Relaxed structures from a DFT study of the etch step (*N)SiF3 + HF(g) + H2O(g) → *NH + H2O(g) + SiF4(g) (HF breaking the last Si-N back bond, with H2O as the proton's relay; once the site has reacted with 2 HF; the site also has a dative bond) on β-Si3N4(0001) with 6.0 NH2 and 6.0 NH per nm²

They can include metastable forms and reference structures, such as a clean host or a free molecule. Learned potentials proposed many of the starting structures, and made any amorphous part.

A slab (F4H48N68OSi45), relaxed in r2SCAN+rVV10 with the first 60 atoms held:
166
Lattice="13.1581 0 0 -6.5791 11.3953 0 0 0 25" pbc="T T F"
H 10.91 0.98 6
H 6.86 1.36 6
H 1.97 1.46 6
H 4.33 4.77 6
H 0.28 5.16 6
H 8.55 5.26 6
H -2.25 8.57 6
H 6.86 8.96 6
H 1.97 9.06 6
H 4.55 1.87 6.36
H -0.66 2.73 6.36
H 9.27 3 6.36
H -2.03 5.66 6.36
H 5.92 6.52 6.36
H 2.69 6.8 6.36
H 4.55 9.46 6.36
H -0.66 10.32 6.36
H -3.89 10.6 6.36
N 8.77 0 7.2
Si 10.49 0.21 7.2
Si 7.73 1.38 7.2
Si 1.52 2.21 7.2
N -0.2 2.39 7.2
N 4.61 2.43 7.2
N 8.75 2.78 7.2
N 2.19 3.8 7.2
Si 3.91 4.01 7.2
Si 1.15 5.18 7.2
Si 8.1 6.01 7.2
N -1.97 6.22 7.2
N 6.38 6.19 7.2
N 2.17 6.58 7.2
N 8.768 7.6 7.2
Si -2.67 7.81 7.2
Si 7.73 8.98 7.2
Si 1.52 9.8 7.2
N -0.2 9.99 7.2
N 4.61 10.02 7.2
N -4.41 10.38 7.2
N 4.39 0 8.65
N 10.98 1.02 8.65
N 1.97 1.37 8.65
N 6.78 1.41 8.65
Si 5.06 1.59 8.65
Si -1.15 2.42 8.65
Si 9.25 3.59 8.65
N -2.19 3.8 8.65
N 4.41 4.82 8.65
N 0.2 5.2 8.65
N 8.55 5.17 8.65
Si -1.52 5.39 8.65
Si 5.43 6.22 8.65
Si 2.67 7.38 8.65
N 4.39 7.6 8.65
N -2.17 8.62 8.65
N 1.97 8.97 8.65
N 6.78 9 8.65
Si 5.06 9.19 8.65
Si -1.15 10.02 8.65
Si -3.91 11.18 8.65
N 8.77 0.008 10.124
Si 10.489 0.201 10.105
Si 7.736 1.397 10.104
Si 1.506 2.209 10.097
N -0.218 2.399 10.097
N 4.631 2.414 10.099
N 8.761 2.797 10.098
Si 3.928 3.997 10.122
Si 1.167 5.184 10.092
Si 8.085 6.005 10.102
N -1.951 6.214 10.099
N 6.357 6.179 10.099
N 2.178 6.593 10.1
N -4.384 7.593 10.122
Si -2.663 7.799 10.105
Si 7.74 8.98 10.1
Si 1.51 9.815 10.098
N -0.212 9.987 10.093
N 4.619 10.012 10.097
N -4.389 10.372 10.095
N 2.202 3.799 10.17
N 2.001 1.336 11.473
N 0.224 5.196 11.545
N 10.978 1.006 11.559
N 6.796 1.426 11.56
Si 5.074 1.568 11.555
Si -1.17 2.41 11.55
Si 9.247 3.608 11.557
N 4.401 4.794 11.597
N 8.553 5.184 11.551
Si -1.503 5.388 11.562
Si 5.418 6.204 11.567
Si 2.667 7.425 11.552
N -2.156 8.593 11.557
N 1.968 8.995 11.551
N 6.805 9.026 11.555
Si 5.085 9.185 11.557
Si -1.143 9.988 11.56
Si -3.891 11.174 11.554
N -2.192 3.804 11.658
N 4.387 7.596 11.654
N -2.174 11.37 11.659
H 2.27 1.971 12.222
N 4.507 2.417 12.922
N 8.745 2.738 12.941
N 6.461 6.248 12.911
N 2.129 6.583 12.949
N -0.136 9.996 12.939
N 4.581 10.058 12.935
Si 10.479 0.223 13.029
Si 7.719 1.371 13.026
H 0.464 1.697 13.035
N -0.204 2.454 12.96
Si 1.179 5.171 12.962
Si 8.146 6.031 13.008
N -1.965 6.255 12.962
Si -2.643 7.83 13.04
Si 7.729 8.955 13.025
Si 1.556 9.814 13.026
N -4.408 10.365 12.992
Si 3.971 4.027 13.106
N -4.35 7.616 13.149
N 8.773 0.016 13.177
N 2.27 3.945 13.48
H -2.425 5.644 13.639
H 2.902 6.516 13.612
H 6.112 6.895 13.619
H 4.202 9.428 13.64
H -3.586 10.2 13.583
H -0.503 10.641 13.636
H 4.202 1.801 13.667
H 9.468 2.757 13.655
H -0.802 2.443 13.777
N 6.721 1.306 14.431
H -0.648 4.601 14.435
N 4.594 4.888 14.449
N 8.709 5.213 14.424
N -2.247 8.748 14.428
N 6.726 8.83 14.415
N 2.142 9.015 14.438
N 10.934 1.05 14.489
N 0.286 4.985 14.506
H 5.58 5.082 14.506
H 6.084 2.066 14.62
H 8.345 4.29 14.61
H 1.843 8.076 14.641
H 6.075 9.583 14.586
H -5.029 11.216 14.559
H -1.29 8.956 14.657
H 11.863 0.906 14.867
Si 1.67 3.643 15.081
H 0.218 5.829 15.067
H 10.264 0.92 15.235
H -2.847 8.692 15.243
H 7.175 0.996 15.277
H 8.696 5.784 15.259
H 7.254 8.639 15.26
H 2.183 9.581 15.273
F 2.773 2.447 15.442
H 4.174 4.747 15.356
O 1.359 0.001 15.509
F 0.456 2.743 15.646
H 1.793 0.845 15.707
F 2.17 4.658 16.225
H -4.655 10.203 16.204
F -4.324 9.345 16.555

A slab (F4H48N68OSi45), relaxed in r2SCAN+rVV10 with the first 60 atoms held:
166
Lattice="13.1581 0 0 -6.5791 11.3953 0 0 0 25" pbc="T T F"
H 10.91 0.98 6
H 6.86 1.36 6
H 1.97 1.46 6
H 4.33 4.77 6
H 0.28 5.16 6
H 8.55 5.26 6
H -2.25 8.57 6
H 6.86 8.96 6
H 1.97 9.06 6
H 4.55 1.87 6.36
H -0.66 2.73 6.36
H 9.27 3 6.36
H -2.03 5.66 6.36
H 5.92 6.52 6.36
H 2.69 6.8 6.36
H 4.55 9.46 6.36
H -0.66 10.32 6.36
H -3.89 10.6 6.36
N 8.77 0 7.2
Si 10.49 0.21 7.2
Si 7.73 1.38 7.2
Si 1.52 2.21 7.2
N -0.2 2.39 7.2
N 4.61 2.43 7.2
N 8.75 2.78 7.2
N 2.19 3.8 7.2
Si 3.91 4.01 7.2
Si 1.15 5.18 7.2
Si 8.1 6.01 7.2
N -1.97 6.22 7.2
N 6.38 6.19 7.2
N 2.17 6.58 7.2
N 8.768 7.6 7.2
Si -2.67 7.81 7.2
Si 7.73 8.98 7.2
Si 1.52 9.8 7.2
N -0.2 9.99 7.2
N 4.61 10.02 7.2
N -4.41 10.38 7.2
N 4.39 0 8.65
N 10.98 1.02 8.65
N 1.97 1.37 8.65
N 6.78 1.41 8.65
Si 5.06 1.59 8.65
Si -1.15 2.42 8.65
Si 9.25 3.59 8.65
N -2.19 3.8 8.65
N 4.41 4.82 8.65
N 0.2 5.2 8.65
N 8.55 5.17 8.65
Si -1.52 5.39 8.65
Si 5.43 6.22 8.65
Si 2.67 7.38 8.65
N 4.39 7.6 8.65
N -2.17 8.62 8.65
N 1.97 8.97 8.65
N 6.78 9 8.65
Si 5.06 9.19 8.65
Si -1.15 10.02 8.65
Si -3.91 11.18 8.65
N 8.769 0.006 10.118
Si 10.488 0.201 10.104
Si 7.738 1.395 10.101
Si 1.506 2.209 10.097
N -0.218 2.397 10.099
N 4.631 2.416 10.097
N 8.758 2.798 10.097
Si 3.928 3.998 10.121
Si 1.168 5.183 10.091
Si 8.084 6.005 10.102
N -1.951 6.213 10.1
N 6.356 6.183 10.099
N 2.179 6.592 10.102
N -4.385 7.593 10.126
Si -2.664 7.798 10.103
Si 7.739 8.981 10.103
Si 1.51 9.814 10.098
N -0.212 9.985 10.092
N 4.621 10.012 10.1
N -4.388 10.372 10.095
N 2.203 3.799 10.17
N 2.008 1.337 11.471
N 0.224 5.185 11.543
N 10.966 1.009 11.554
N 6.795 1.425 11.554
Si 5.076 1.57 11.551
Si -1.171 2.404 11.554
Si 9.246 3.605 11.557
N 4.403 4.798 11.594
N 8.552 5.185 11.552
Si -1.503 5.381 11.56
Si 5.416 6.212 11.566
Si 2.663 7.424 11.557
N -2.156 8.592 11.556
N 1.964 8.993 11.55
N 6.808 9.029 11.564
Si 5.085 9.195 11.568
Si -1.14 9.988 11.559
Si -3.885 11.175 11.552
N -2.193 3.801 11.658
N 4.384 7.603 11.662
N -2.169 11.371 11.655
H 2.276 1.972 12.22
N 4.517 2.421 12.919
N 8.739 2.737 12.941
N 6.461 6.259 12.909
N -0.142 9.986 12.943
N 4.597 10.079 12.946
Si 10.468 0.234 13.031
Si 7.714 1.367 13.02
H 0.48 1.686 13.007
N -0.206 2.43 12.965
Si 1.176 5.157 12.963
Si 8.145 6.032 13.007
N -1.963 6.249 12.961
N 2.112 6.579 12.952
Si -2.642 7.821 13.031
Si 7.737 8.968 13.033
Si 1.554 9.809 13.027
N -4.385 10.361 12.989
Si 3.979 4.03 13.104
N 8.762 0.011 13.154
N -4.349 7.615 13.165
N 2.279 3.94 13.477
H 9.472 2.745 13.645
H -2.416 5.637 13.639
H 2.88 6.52 13.621
H 6.104 6.9 13.618
H -3.554 10.179 13.562
H -0.498 10.648 13.63
H 4.223 1.806 13.669
H 4.259 9.452 13.673
H -0.811 2.349 13.776
N 6.719 1.296 14.428
H -0.633 4.492 14.401
N 4.602 4.896 14.445
N 8.699 5.202 14.42
N -2.235 8.747 14.422
N 6.753 8.859 14.439
N 2.14 9.022 14.44
N 10.878 1.095 14.479
N 0.273 4.935 14.499
H 5.59 5.085 14.494
H 6.095 2.062 14.633
H 8.349 4.268 14.581
H -1.269 8.954 14.622
H 1.849 8.087 14.672
H 6.146 9.627 14.69
H -4.726 11.177 14.698
H 11.723 0.819 14.974
Si 1.7 3.646 15.085
H 0.148 5.77 15.062
H 10.132 1.041 15.161
H 7.174 0.965 15.267
H 8.663 5.751 15.268
H -2.77 8.571 15.26
H 7.261 8.569 15.265
H 2.267 9.595 15.26
H 4.2 4.727 15.355
F 2.882 2.527 15.471
F 0.541 2.675 15.631
H 2.198 0.874 15.748
O -4.726 11.366 15.66
H -6.113 11.266 16.114
F 2.149 4.696 16.22
F 6.091 11.137 16.333

A slab (F4H48N68OSi45), relaxed in r2SCAN+rVV10 with the first 60 atoms held:
166
Lattice="13.1581 0 0 -6.5791 11.3953 0 0 0 25" pbc="T T F"
H 10.91 0.98 6
H 6.86 1.36 6
H 1.97 1.46 6
H 4.33 4.77 6
H 0.28 5.16 6
H 8.55 5.26 6
H -2.25 8.57 6
H 6.86 8.96 6
H 1.97 9.06 6
H 4.55 1.87 6.36
H -0.66 2.73 6.36
H 9.27 3 6.36
H -2.03 5.66 6.36
H 5.92 6.52 6.36
H 2.69 6.8 6.36
H 4.55 9.46 6.36
H -0.66 10.32 6.36
H -3.89 10.6 6.36
N 8.77 0 7.2
Si 10.49 0.21 7.2
Si 7.73 1.38 7.2
Si 1.52 2.21 7.2
N -0.2 2.39 7.2
N 4.61 2.43 7.2
N 8.75 2.78 7.2
N 2.19 3.8 7.2
Si 3.91 4.01 7.2
Si 1.15 5.18 7.2
Si 8.1 6.01 7.2
N -1.97 6.22 7.2
N 6.38 6.19 7.2
N 2.17 6.58 7.2
N 8.768 7.6 7.2
Si -2.67 7.81 7.2
Si 7.73 8.98 7.2
Si 1.52 9.8 7.2
N -0.2 9.99 7.2
N 4.61 10.02 7.2
N -4.41 10.38 7.2
N 4.39 0 8.65
N 10.98 1.02 8.65
N 1.97 1.37 8.65
N 6.78 1.41 8.65
Si 5.06 1.59 8.65
Si -1.15 2.42 8.65
Si 9.25 3.59 8.65
N -2.19 3.8 8.65
N 4.41 4.82 8.65
N 0.2 5.2 8.65
N 8.55 5.17 8.65
Si -1.52 5.39 8.65
Si 5.43 6.22 8.65
Si 2.67 7.38 8.65
N 4.39 7.6 8.65
N -2.17 8.62 8.65
N 1.97 8.97 8.65
N 6.78 9 8.65
Si 5.06 9.19 8.65
Si -1.15 10.02 8.65
Si -3.91 11.18 8.65
N 8.77 0.006 10.117
Si 10.487 0.2 10.103
Si 7.735 1.395 10.108
Si 1.509 2.209 10.098
N -0.216 2.394 10.096
N 4.636 2.415 10.102
N 8.759 2.797 10.094
Si 3.932 3.996 10.124
Si 1.17 5.183 10.089
Si 8.082 6.007 10.101
N -1.949 6.215 10.098
N 6.354 6.183 10.1
N 2.177 6.595 10.102
N 8.772 7.595 10.125
Si -2.665 7.798 10.104
Si 7.737 8.983 10.102
Si 1.51 9.815 10.098
N -0.213 9.983 10.094
N 4.619 10.01 10.099
N -4.391 10.373 10.094
N 2.206 3.799 10.169
N 2.009 1.339 11.473
Si -1.169 2.403 11.547
Si 9.253 3.611 11.545
N 0.229 5.186 11.54
N 8.555 5.189 11.548
Si -3.883 11.177 11.548
N 10.975 1.003 11.556
N 6.804 1.423 11.568
Si 5.085 1.57 11.561
N -2.187 3.8 11.644
N 4.401 4.794 11.602
Si -1.497 5.379 11.551
Si 5.411 6.209 11.566
Si 2.654 7.427 11.56
N -2.159 8.589 11.56
N 1.953 8.997 11.557
N 6.804 9.031 11.564
Si 5.08 9.189 11.564
Si -1.148 9.988 11.556
N -2.17 11.371 11.643
N 4.377 7.6 11.662
H 2.328 1.969 12.207
N 4.504 2.406 12.926
N 8.757 2.75 12.924
N 6.46 6.264 12.905
N 4.578 10.064 12.946
Si 10.46 0.227 13.024
Si 7.732 1.393 13.048
H 0.519 1.732 12.991
N -0.198 2.446 12.952
Si 1.175 5.158 12.963
Si 8.142 6.026 13.007
N -1.964 6.239 12.951
N 2.104 6.587 12.956
Si -2.642 7.808 13.033
Si 7.744 8.962 13.025
Si 1.538 9.82 13.031
N -0.158 9.99 12.951
N -4.387 10.357 12.981
Si 3.99 4.019 13.116
N 8.758 0.013 13.151
N -4.35 7.61 13.167
N 2.288 3.963 13.504
H -2.408 5.626 13.635
H 2.872 6.525 13.625
H 6.103 6.893 13.622
H 4.168 9.433 13.636
H -3.561 10.21 13.569
H 4.32 1.795 13.718
H 9.446 2.809 13.666
H -0.61 10.524 13.687
H -0.786 2.378 13.774
H -0.635 4.458 14.366
N 8.686 5.197 14.425
N -2.238 8.681 14.449
N 6.744 8.881 14.427
N 2.127 9.031 14.446
N 10.89 1.067 14.484
N 6.929 1.544 14.548
N 0.251 4.934 14.487
N 4.638 4.882 14.452
H 5.627 5.073 14.464
H 6.055 9.609 14.546
H 6.248 2.288 14.625
H 8.319 4.273 14.611
H 1.832 8.093 14.665
H -1.291 8.91 14.696
H -4.836 11.245 14.678
H 11.786 0.891 14.918
H 6.557 0.742 15.035
H 0.079 5.774 15.03
Si 1.728 3.733 15.127
F 4.438 0.234 15.211
H 10.167 1.026 15.19
H 8.662 5.763 15.263
H -2.824 8.561 15.261
H 7.246 8.727 15.291
H 2.18 9.609 15.273
H 3.484 0.173 15.443
H 4.305 4.611 15.367
O 1.996 0.051 15.604
F 0.604 2.67 15.629
F 2.948 2.729 15.599
H 1.699 0.955 15.779
F 2.053 4.849 16.242

A slab (F4H48N68OSi45), relaxed in r2SCAN+rVV10 with the first 60 atoms held:
166
Lattice="13.1581 0 0 -6.5791 11.3953 0 0 0 25" pbc="T T F"
H 10.91 0.98 6
H 6.86 1.36 6
H 1.97 1.46 6
H 4.33 4.77 6
H 0.28 5.16 6
H 8.55 5.26 6
H -2.25 8.57 6
H 6.86 8.96 6
H 1.97 9.06 6
H 4.55 1.87 6.36
H -0.66 2.73 6.36
H 9.27 3 6.36
H -2.03 5.66 6.36
H 5.92 6.52 6.36
H 2.69 6.8 6.36
H 4.55 9.46 6.36
H -0.66 10.32 6.36
H -3.89 10.6 6.36
N 8.77 0 7.2
Si 10.49 0.21 7.2
Si 7.73 1.38 7.2
Si 1.52 2.21 7.2
N -0.2 2.39 7.2
N 4.61 2.43 7.2
N 8.75 2.78 7.2
N 2.19 3.8 7.2
Si 3.91 4.01 7.2
Si 1.15 5.18 7.2
Si 8.1 6.01 7.2
N -1.97 6.22 7.2
N 6.38 6.19 7.2
N 2.17 6.58 7.2
N 8.768 7.6 7.2
Si -2.67 7.81 7.2
Si 7.73 8.98 7.2
Si 1.52 9.8 7.2
N -0.2 9.99 7.2
N 4.61 10.02 7.2
N -4.41 10.38 7.2
N 4.39 0 8.65
N 10.98 1.02 8.65
N 1.97 1.37 8.65
N 6.78 1.41 8.65
Si 5.06 1.59 8.65
Si -1.15 2.42 8.65
Si 9.25 3.59 8.65
N -2.19 3.8 8.65
N 4.41 4.82 8.65
N 0.2 5.2 8.65
N 8.55 5.17 8.65
Si -1.52 5.39 8.65
Si 5.43 6.22 8.65
Si 2.67 7.38 8.65
N 4.39 7.6 8.65
N -2.17 8.62 8.65
N 1.97 8.97 8.65
N 6.78 9 8.65
Si 5.06 9.19 8.65
Si -1.15 10.02 8.65
Si -3.91 11.18 8.65
N 8.778 0.01 10.133
Si 10.5 0.204 10.113
Si 7.737 1.396 10.105
Si 1.516 2.213 10.09
N -0.215 2.407 10.107
N 4.629 2.414 10.097
N 8.772 2.794 10.102
N 2.199 3.803 10.135
Si 3.922 3.995 10.11
Si 1.165 5.184 10.082
Si 8.083 6.002 10.104
N -1.965 6.212 10.094
N 6.355 6.172 10.103
N 2.174 6.595 10.102
N 8.77 7.589 10.119
Si -2.671 7.801 10.103
Si 7.738 8.977 10.101
Si 1.511 9.815 10.101
N -0.213 9.99 10.095
N 4.619 10.011 10.1
N -4.392 10.369 10.092
N 2.005 1.339 11.455
N 0.205 5.197 11.527
N 11.006 1.007 11.582
N 6.792 1.427 11.557
Si 5.067 1.572 11.559
Si -1.147 2.419 11.564
Si 9.252 3.602 11.565
N 4.385 4.791 11.58
N 8.556 5.178 11.554
Si -1.515 5.402 11.558
Si 5.411 6.188 11.572
Si 2.663 7.42 11.559
N -2.165 8.593 11.554
N 1.964 8.99 11.553
N 6.799 9.003 11.551
Si 5.085 9.172 11.556
Si -1.153 9.99 11.562
Si -3.902 11.171 11.557
N -2.175 3.801 11.695
N 4.382 7.586 11.658
N -2.181 11.373 11.662
H 2.229 1.971 12.221
N 4.527 2.424 12.939
N 8.743 2.727 12.942
Si 1.181 5.171 12.924
N 6.436 6.2 12.934
N -0.148 9.981 12.941
N 4.585 10.046 12.936
Si 10.463 0.196 13.032
H 0.345 1.419 12.951
Si 7.71 1.363 13.023
Si 8.13 6.021 13.012
N -1.984 6.262 12.958
N 2.117 6.583 12.964
Si -2.667 7.843 13.041
Si 7.718 8.96 13.029
Si 1.542 9.803 13.027
N -4.457 10.363 12.962
N -0.165 2.303 13.055
Si 3.889 4.007 13.06
N -4.371 7.606 13.147
N 8.76 0.006 13.159
N 2.186 3.848 13.257
H 4.133 1.789 13.626
H -2.478 5.654 13.614
H 2.898 6.478 13.617
H 6.094 6.863 13.632
H 4.228 9.413 13.649
H -0.906 2.123 13.744
H 9.436 2.79 13.68
H -3.753 10.386 13.697
H -0.525 10.603 13.652
H -0.796 4.728 14.3
N 6.725 1.297 14.432
N 0.211 4.78 14.395
N 4.375 4.916 14.436
N 8.713 5.21 14.428
N -2.26 8.733 14.443
N 6.717 8.808 14.423
N 2.132 9.016 14.442
N 10.911 0.992 14.507
F 2.013 1.639 14.521
H 6.058 2.035 14.602
Si 1.235 3.123 14.583
H 8.312 4.309 14.645
H 5.353 5.103 14.59
H 6.115 9.586 14.643
H 1.826 8.079 14.651
H -1.297 8.891 14.69
H 11.779 0.77 14.979
H 10.175 1.044 15.195
H 0.402 5.375 15.196
H 8.722 5.802 15.249
H 7.257 8.565 15.246
H -2.867 8.664 15.249
H 7.169 0.987 15.283
H 3.886 4.664 15.286
H 2.177 9.589 15.272
H 1.34 0.379 15.498
F 0.067 2.503 15.588
F 2.1 3.728 15.852
O -5.63 11.248 16.223
H -4.826 10.003 16.536
F -4.363 9.155 16.666
H 0.812 0.503 16.919

A slab (H46N68Si44), relaxed in r2SCAN+rVV10 with the first 60 atoms held:
158
Lattice="13.1581 0 0 -6.5791 11.3953 0 0 0 25" pbc="T T F"
H 10.91 0.98 6
H 6.86 1.36 6
H 1.97 1.46 6
H 4.33 4.77 6
H 0.28 5.16 6
H 8.55 5.26 6
H -2.25 8.57 6
H 6.86 8.96 6
H 1.97 9.06 6
H 4.55 1.87 6.36
H -0.66 2.73 6.36
H 9.27 3 6.36
H -2.03 5.66 6.36
H 5.92 6.52 6.36
H 2.69 6.8 6.36
H 4.55 9.46 6.36
H -0.66 10.32 6.36
H -3.89 10.6 6.36
N 8.77 0 7.2
Si 10.49 0.21 7.2
Si 7.73 1.38 7.2
Si 1.52 2.21 7.2
N -0.2 2.39 7.2
N 4.61 2.43 7.2
N 8.75 2.78 7.2
N 2.19 3.8 7.2
Si 3.91 4.01 7.2
Si 1.15 5.18 7.2
Si 8.1 6.01 7.2
N -1.97 6.22 7.2
N 6.38 6.19 7.2
N 2.17 6.58 7.2
N 8.768 7.6 7.2
Si -2.67 7.81 7.2
Si 7.73 8.98 7.2
Si 1.52 9.8 7.2
N -0.2 9.99 7.2
N 4.61 10.02 7.2
N -4.41 10.38 7.2
N 4.39 0 8.65
N 10.98 1.02 8.65
N 1.97 1.37 8.65
N 6.78 1.41 8.65
Si 5.06 1.59 8.65
Si -1.15 2.42 8.65
Si 9.25 3.59 8.65
N -2.19 3.8 8.65
N 4.41 4.82 8.65
N 0.2 5.2 8.65
N 8.55 5.17 8.65
Si -1.52 5.39 8.65
Si 5.43 6.22 8.65
Si 2.67 7.38 8.65
N 4.39 7.6 8.65
N -2.17 8.62 8.65
N 1.97 8.97 8.65
N 6.78 9 8.65
Si 5.06 9.19 8.65
Si -1.15 10.02 8.65
Si -3.91 11.18 8.65
N 8.769 0.008 10.131
Si 10.49 0.203 10.103
Si 7.737 1.399 10.103
Si 1.501 2.214 10.089
N -0.223 2.394 10.101
N 4.629 2.418 10.096
N 8.763 2.799 10.101
Si 3.919 4.001 10.112
Si 1.158 5.188 10.116
Si 8.087 6.001 10.104
N -1.955 6.213 10.098
N 6.363 6.189 10.095
N 2.181 6.592 10.1
N 8.774 7.589 10.132
Si -2.664 7.797 10.102
Si 7.738 8.975 10.102
Si 1.511 9.811 10.1
N -0.213 9.986 10.095
N 4.618 10.014 10.096
N -4.385 10.359 10.088
N 2.197 3.801 10.156
N 2.022 1.324 11.437
Si 5.07 1.575 11.548
Si -3.887 11.161 11.542
N 10.984 1.003 11.559
N 6.791 1.429 11.559
Si -1.16 2.405 11.572
Si 9.257 3.606 11.563
N 4.421 4.801 11.573
N 0.223 5.226 11.579
N 8.542 5.179 11.56
Si -1.498 5.391 11.563
Si 5.422 6.213 11.557
Si 2.674 7.412 11.555
N 4.393 7.604 11.647
N -2.169 8.602 11.556
N 1.963 8.984 11.553
N 6.802 9.03 11.561
Si 5.081 9.193 11.558
Si -1.146 9.992 11.559
N -2.179 3.802 11.666
N -2.171 11.376 11.663
H 2.372 1.948 12.15
N 4.486 2.435 12.915
N 8.755 2.729 12.943
N 6.44 6.244 12.926
N -2.032 6.259 12.935
N -0.148 9.992 12.945
N 4.569 10.061 12.941
Si 10.466 0.231 13.023
Si 7.722 1.369 13.016
N -0.198 2.36 12.975
Si 8.129 6.031 13.014
N 2.173 6.568 12.951
Si -2.68 7.837 13.023
Si 7.724 8.991 13.033
Si 1.546 9.802 13.021
N -4.424 10.376 12.969
Si 3.932 4.051 13.061
Si 1.129 5.217 13.064
N 8.76 0.002 13.177
H 0.362 1.55 13.191
N -4.383 7.625 13.185
H 1.809 3.044 13.422
N 2.245 3.951 13.36
H 9.508 2.675 13.629
H -2.457 5.626 13.612
H 2.931 6.53 13.631
H 6.094 6.914 13.612
H 4.175 9.427 13.634
H -0.506 10.653 13.632
H 4.259 1.807 13.676
H -0.377 3.004 13.734
H -3.689 10.345 13.673
N 6.71 1.324 14.425
N 4.495 4.903 14.446
N 0.096 5.138 14.444
N 8.684 5.198 14.424
N -2.231 8.728 14.436
N 6.719 8.894 14.438
N 2.114 8.994 14.441
N 10.835 1.102 14.475
H 8.389 4.24 14.548
H 6.135 2.138 14.592
H 5.473 5.119 14.559
H -0.625 5.835 14.552
H 1.791 8.05 14.6
H -1.245 8.892 14.586
H 6.072 9.655 14.589
H 11.786 1.35 14.69
H 10.361 0.734 15.289
H 7.212 1.074 15.267
H 4.032 4.679 15.313
H 0.584 4.959 15.31
H 8.614 5.725 15.283
H -2.681 8.406 15.282
H 7.229 8.681 15.284
H 2.056 9.55 15.283
